Relaxed structures: Pmc21 AlGaN2(100) [wurtzite (11-20)] on Cmc21 Si2N2O(100)

1 cell of AlGaN2(100) on 1 of Si2N2O(100), with [001] along [001]; the film is strained by +1.0% and −4.7% in the plane and +1.2% along its normal. The learned potential PET-MAD placed the film on the substrate, for up to three pairs of terminations. DFT then relaxed up to 6 Å on each side of the interface, with the rest of the substrate held and the rest of the film rigid, and the same atoms of each slab alone.

The interface (12 Al, 12 Ga, 44 N, 10 O and 20 Si atoms), relaxed in r2SCAN+rVV10:
98
Lattice="4.8488 0 0 0 5.4893 0 0 0 53.76" pbc="T T F"
O 0.34 1.614 6.912
Si 0.057 1.877 8.381
Si 2.4 3.494 8.94
N 3.216 2.065 8.953
N 0.759 3.452 8.978
N 3.203 4.841 9.471
N 0.746 0.736 9.569
Si 2.412 0.851 9.872
Si 0.031 4.72 9.88
O 2.706 1.145 11.445
O 0.224 4.321 11.445
Si 2.423 0.83 13.014
Si 4.848 4.659 13.014
N 0.749 0.682 13.376
N 3.174 4.807 13.376
N 3.174 2.062 13.953
N 0.749 3.427 13.953
Si 4.848 1.915 14.315
Si 2.423 3.575 14.315
O 0.255 1.574 15.883
O 2.679 3.915 15.883
Si 4.848 1.915 17.451
Si 2.423 3.575 17.451
N 3.174 2.062 17.813
N 0.749 3.427 17.813
N 0.749 0.682 18.39
N 3.174 4.807 18.39
Si 2.423 0.83 18.752
Si 4.848 4.659 18.752
O 2.679 1.171 20.32
O 0.255 4.319 20.32
Si 2.423 0.83 21.888
Si 4.848 4.659 21.888
N 0.749 0.682 22.25
N 3.174 4.807 22.25
N 3.174 2.062 22.827
N 0.749 3.427 22.827
Si 4.848 1.915 23.189
Si 2.423 3.575 23.189
O 2.646 4.019 24.726
O 0.272 1.531 24.765
Si 4.698 2.018 26.256
Si 2.294 3.693 26.279
N 3.03 2.117 26.511
N 0.571 3.585 26.503
N 2.983 4.949 27.255
N 0.514 0.885 27.484
Si 4.664 4.718 27.539
Si 2.284 1.249 27.86
O 2.049 2.749 28.629
N 4.66 4.449 29.294
Al 2.755 4.188 29.36
N 2.277 0.511 29.51
Al 0.435 0.717 29.541
Ga 0.433 3.514 30.943
Ga 2.803 1.647 31
N 4.736 1.66 30.995
N 2.341 3.514 31.091
N 4.705 4.473 32.545
N 2.269 0.729 32.609
Al 0.413 0.771 32.602
Al 2.843 4.435 32.608
Ga 2.835 1.694 34.179
N 4.762 1.665 34.172
Ga 0.417 3.54 34.162
N 2.341 3.563 34.194
Al 0.419 0.784 35.763
N 2.279 0.752 35.764
Al 2.842 4.448 35.764
N 4.701 4.48 35.763
Ga 2.843 1.695 37.353
N 4.77 1.667 37.352
Ga 0.418 3.537 37.352
N 2.345 3.565 37.353
Al 0.419 0.784 38.941
N 2.279 0.752 38.942
Al 2.842 4.448 38.941
N 4.701 4.48 38.941
Ga 2.843 1.695 40.531
N 4.77 1.667 40.53
Ga 0.418 3.537 40.53
N 2.345 3.565 40.531
N 2.284 0.747 42.114
Al 0.422 0.782 42.114
Al 2.846 4.449 42.114
N 4.707 4.484 42.114
Ga 2.844 1.701 43.682
N 4.773 1.654 43.707
Ga 0.419 3.529 43.681
N 2.348 3.576 43.708
Al 0.422 0.764 45.32
N 2.278 0.751 45.29
Al 2.845 4.465 45.32
N 4.701 4.478 45.29
Ga 2.949 1.859 46.684
Ga 0.524 3.37 46.683
N 4.753 1.637 46.871
N 2.328 3.592 46.873

The strained slab of Pmc21 AlGaN2(100) [wurtzite (11-20)] alone (12 Al, 12 Ga and 24 N atoms), relaxed in r2SCAN+rVV10:
48
Lattice="4.8488 0 0 0 5.4893 0 0 0 30.72" pbc="T T F"
N 2.265 0.782 6.609
N 4.689 4.45 6.609
Al 0.506 0.618 6.827
Al 2.93 4.615 6.827
Ga 2.832 1.708 8.181
N 4.757 1.661 8.236
Ga 0.407 3.525 8.181
N 2.332 3.571 8.236
Al 0.419 0.778 9.834
N 2.281 0.758 9.811
Al 2.843 4.454 9.834
N 4.705 4.475 9.811
Ga 2.841 1.694 11.402
N 4.766 1.665 11.41
Ga 0.415 3.538 11.401
N 2.341 3.567 11.41
Al 0.421 0.784 12.993
N 2.281 0.752 12.994
Al 2.844 4.448 12.993
N 4.703 4.48 12.993
Ga 2.845 1.695 14.583
N 4.772 1.667 14.582
Ga 0.42 3.537 14.582
N 2.347 3.565 14.583
Al 0.421 0.784 16.171
N 2.281 0.752 16.172
Al 2.844 4.448 16.171
N 4.703 4.48 16.171
Ga 2.845 1.695 17.761
N 4.772 1.667 17.76
Ga 0.42 3.537 17.76
N 2.347 3.565 17.76
N 2.286 0.747 19.344
Al 0.424 0.782 19.343
Al 2.848 4.449 19.344
N 4.71 4.484 19.343
Ga 2.846 1.701 20.912
N 4.775 1.654 20.937
Ga 0.421 3.529 20.911
N 2.35 3.577 20.937
Al 0.424 0.764 22.55
N 2.28 0.751 22.52
Al 2.847 4.465 22.55
N 4.703 4.478 22.52
Ga 2.951 1.859 23.914
Ga 0.526 3.37 23.913
N 4.755 1.637 24.101
N 2.33 3.592 24.102

The interface (12 Al, 12 Ga, 44 N, 10 O and 20 Si atoms), relaxed in r2SCAN+rVV10:
98
Lattice="4.8488 0 0 0 5.4893 0 0 0 53.76" pbc="T T F"
O 0.34 1.614 6.661
Si 0.057 1.877 8.129
N 3.216 2.065 8.701
N 0.759 3.452 8.726
Si 2.4 3.494 8.688
N 3.203 4.841 9.22
N 0.746 0.736 9.318
Si 2.412 0.851 9.62
Si 0.031 4.72 9.628
O 2.706 1.145 11.193
O 0.224 4.321 11.193
Si 2.423 0.83 12.762
Si 4.848 4.659 12.762
N 0.749 0.682 13.124
N 3.174 4.807 13.124
N 3.174 2.062 13.701
N 0.749 3.427 13.701
Si 4.848 1.915 14.063
Si 2.423 3.575 14.063
O 0.255 1.574 15.631
O 2.679 3.915 15.631
Si 4.848 1.915 17.199
Si 2.423 3.575 17.199
N 3.174 2.062 17.562
N 0.749 3.427 17.562
N 0.749 0.682 18.138
N 3.174 4.807 18.138
Si 2.423 0.83 18.501
Si 4.848 4.659 18.501
O 2.679 1.171 20.069
O 0.255 4.319 20.069
Si 2.423 0.83 21.636
Si 4.848 4.659 21.636
N 0.749 0.682 21.999
N 3.174 4.807 21.999
N 3.174 2.062 22.576
N 0.749 3.427 22.576
Si 4.848 1.915 22.938
Si 2.423 3.575 22.938
O 0.326 1.631 24.506
O 2.626 3.879 24.51
Si 0.086 1.894 26.091
Si 2.488 3.506 26.084
N 3.256 2.003 26.409
N 0.847 3.367 26.613
N 3.311 4.726 26.913
N 0.836 0.631 26.974
Si 2.524 0.732 27.282
Si 0.073 4.666 27.51
O 2.807 0.733 28.846
N 0.284 4.567 29.296
Ga 2.183 4.726 29.728
Ga 4.504 2.821 29.795
N 2.723 3.004 29.907
Al 4.548 0.001 31.139
N 0.327 1.751 31.174
Al 2.18 1.879 31.229
N 2.72 0.104 31.351
N 0.231 4.571 32.725
Ga 4.569 2.695 32.814
Ga 2.165 4.553 32.835
N 2.654 2.691 32.87
N 0.295 1.736 34.382
Al 2.156 1.775 34.41
Al 4.579 5.435 34.373
N 2.722 5.481 34.422
N 2.654 2.655 35.983
Ga 4.581 2.683 35.983
Ga 2.157 4.525 35.982
N 0.23 4.553 35.983
N 0.296 1.74 37.572
Al 2.156 1.772 37.572
Al 4.582 5.436 37.572
N 2.723 5.468 37.571
N 2.654 2.655 39.16
Ga 4.581 2.683 39.161
Ga 2.157 4.525 39.16
N 0.23 4.553 39.161
Al 2.156 1.772 40.749
Al 4.582 5.436 40.75
N 2.723 5.468 40.749
N 0.296 1.74 40.75
N 2.661 2.653 42.332
Ga 4.588 2.685 42.337
Ga 2.164 4.523 42.336
N 0.237 4.555 42.333
N 0.293 1.745 43.929
Al 2.157 1.765 43.902
Al 4.583 5.442 43.903
N 2.718 5.461 43.93
N 2.669 2.652 45.501
N 0.245 4.554 45.502
Ga 4.594 2.692 45.556
Ga 2.169 4.514 45.557
Al 4.497 0.112 46.9
Al 2.072 1.604 46.897
N 0.316 1.765 47.122
N 2.741 5.441 47.122

The strained slab of Pmc21 AlGaN2(100) [wurtzite (11-20)] alone (12 Al, 12 Ga and 24 N atoms), relaxed in r2SCAN+rVV10:
48
Lattice="4.8488 0 0 0 5.4893 0 0 0 30.72" pbc="T T F"
N 2.68 2.643 6.619
N 0.256 4.572 6.619
Ga 4.493 2.832 6.785
Ga 2.068 4.383 6.785
N 0.311 1.738 8.199
Al 2.165 1.764 8.166
N 2.735 5.478 8.199
Al 4.59 5.452 8.166
N 2.66 2.649 9.787
Ga 4.586 2.691 9.8
Ga 2.162 4.525 9.8
N 0.235 4.567 9.787
N 0.302 1.74 11.378
Al 2.162 1.775 11.373
Al 4.587 5.441 11.373
N 2.727 5.477 11.377
N 2.662 2.66 12.961
Ga 4.589 2.688 12.962
Ga 2.164 4.53 12.961
N 0.238 4.557 12.961
N 2.73 5.473 14.55
N 0.304 1.744 14.551
Al 2.164 1.776 14.55
Al 4.59 5.441 14.55
N 2.662 2.66 16.139
Ga 4.589 2.688 16.14
Ga 2.164 4.53 16.139
N 0.238 4.557 16.139
N 0.304 1.744 17.729
Al 2.164 1.776 17.728
Al 4.59 5.441 17.728
N 2.73 5.473 17.728
N 2.669 2.657 19.31
Ga 4.596 2.689 19.316
Ga 2.172 4.527 19.315
N 0.245 4.559 19.311
N 0.301 1.75 20.908
Al 2.165 1.769 20.881
Al 4.59 5.446 20.882
N 2.726 5.466 20.908
N 2.677 2.657 22.48
Ga 4.601 2.697 22.534
Ga 2.177 4.518 22.535
N 0.253 4.558 22.481
Al 4.505 0.117 23.878
Al 2.08 1.608 23.876
N 0.323 1.769 24.1
N 2.749 5.446 24.101
